Relaxed crystal structures

MnPdAl2 (I4/mmm), relaxed in r2SCAN:
{"group": "I4/mmm", "cell": {"a": 4.117, "c": 6.67}, "sites": [["Mn", "2a", 0, 0, 0], ["Pd", "2b", 0, 0, 0.5], ["Al", "4d", 0, 0.5, 0.25]]}

Mn5Al8 (I-43m), relaxed in r2SCAN:
{"group": "I-43m", "cell": {"a": 9.037}, "sites": [["Al", "8c", 0.1074, 0.1074, 0.1074], ["Mn", "8c", 0.8263, 0.8263, 0.8263], ["Mn", "12e", 0.3536, 0, 0], ["Al", "24g", 0.3131, 0.3131, 0.0323]]}

MnAl (I41/amd), relaxed in r2SCAN:
{"group": "I4_1/amd", "origin": 1, "cell": {"a": 3.673, "c": 8.256}, "sites": [["Mn", "4a", 0, 0, 0], ["Al", "4b", 0, 0, 0.5]]}

MnAl (P42/mmc), relaxed in r2SCAN:
{"group": "P4_2/mmc", "cell": {"a": 3.713, "c": 8.004}, "sites": [["Mn", "2c", 0, 0.5, 0], ["Mn", "2e", 0, 0, 0.25], ["Al", "2d", 0, 0.5, 0.5], ["Al", "2f", 0.5, 0.5, 0.25]]}

Mn3Al5 (I-42d), relaxed in r2SCAN:
{"group": "I-42d", "cell": {"a": 5.369, "c": 15.746}, "sites": [["Mn", "4a", 0, 0, 0], ["Mn", "8d", 0.2616, 0.25, 0.125], ["Al", "4b", 0, 0, 0.5], ["Al", "8c", 0, 0, 0.2525], ["Al", "8d", 0.7687, 0.25, 0.125]]}

MnPdAl (P63/mmc), relaxed in r2SCAN:
{"group": "P6_3/mmc", "cell": {"a": 4.336, "c": 5.455}, "sites": [["Mn", "2a", 0, 0, 0], ["Al", "2c", "1/3", "2/3", 0.25], ["Pd", "2d", "1/3", "2/3", 0.75]]}

Mn6Pd5Al7 (P-62m), relaxed in r2SCAN:
{"group": "P-62m", "cell": {"a": 7.514, "c": 5.495}, "sites": [["Mn", "6i", 0.6729, 0, 0.2501], ["Al", "1a", 0, 0, 0], ["Pd", "2c", "1/3", "2/3", 0], ["Al", "3f", 0.3444, 0, 0], ["Al", "1b", 0, 0, 0.5], ["Al", "2d", "1/3", "2/3", 0.5], ["Pd", "3g", 0.3346, 0, 0.5]]}

Mn6Pd7Al5 (P-62m), relaxed in r2SCAN:
{"group": "P-62m", "cell": {"a": 7.551, "c": 5.42}, "sites": [["Mn", "6i", 0.6804, 0, 0.2461], ["Pd", "1a", 0, 0, 0], ["Al", "2c", "1/3", "2/3", 0], ["Pd", "3f", 0.3524, 0, 0], ["Pd", "1b", 0, 0, 0.5], ["Pd", "2d", "1/3", "2/3", 0.5], ["Al", "3g", 0.3368, 0, 0.5]]}

Mn3Al2 (R3), relaxed in r2SCAN:
{"group": "R3", "cell": {"a": 9.399, "c": 11.41}, "sites": [["Mn", "9b", 0.005, 0.4318, 0], ["Mn", "9b", 0.0591, 0.1929, 0.1123], ["Mn", "9b", 0.1654, 0.6768, 0.1573], ["Mn", "9b", 0.1931, 0.0582, 0.875], ["Al", "3a", 0, 0, 0.302], ["Al", "3a", 0, 0, 0.6745], ["Al", "9b", 0.037, 0.573, 0.3829], ["Al", "9b", 0.1284, 0.761, 0.9291]]}

MnPd8 (P-1), relaxed in r2SCAN:
{"group": "P-1", "cell": {"a": 4.794, "b": 4.782, "c": 6.187, "alpha": 82.65, "beta": 74.82, "gamma": 80.34}, "sites": [["Mn", "1a", 0, 0, 0], ["Pd", "2i", 0.5542, 0.1117, 0.7784], ["Pd", "2i", 0.1106, 0.2238, 0.5559], ["Pd", "2i", 0.6695, 0.329, 0.33], ["Pd", "2i", 0.2216, 0.4454, 0.1091]]}

MnPd8 (C2/m), relaxed in r2SCAN:
{"group": "C2/m", "cell": {"a": 11.715, "b": 3.893, "c": 6.202, "beta": 108.39}, "sites": [["Mn", "2a", 0, 0, 0], ["Pd", "4i", 0.3364, 0, -0.0014], ["Pd", "4i", 0.2217, 0, 0.331], ["Pd", "4i", 0.5548, 0, 0.3321], ["Pd", "4i", 0.8889, 0, 0.3284]]}
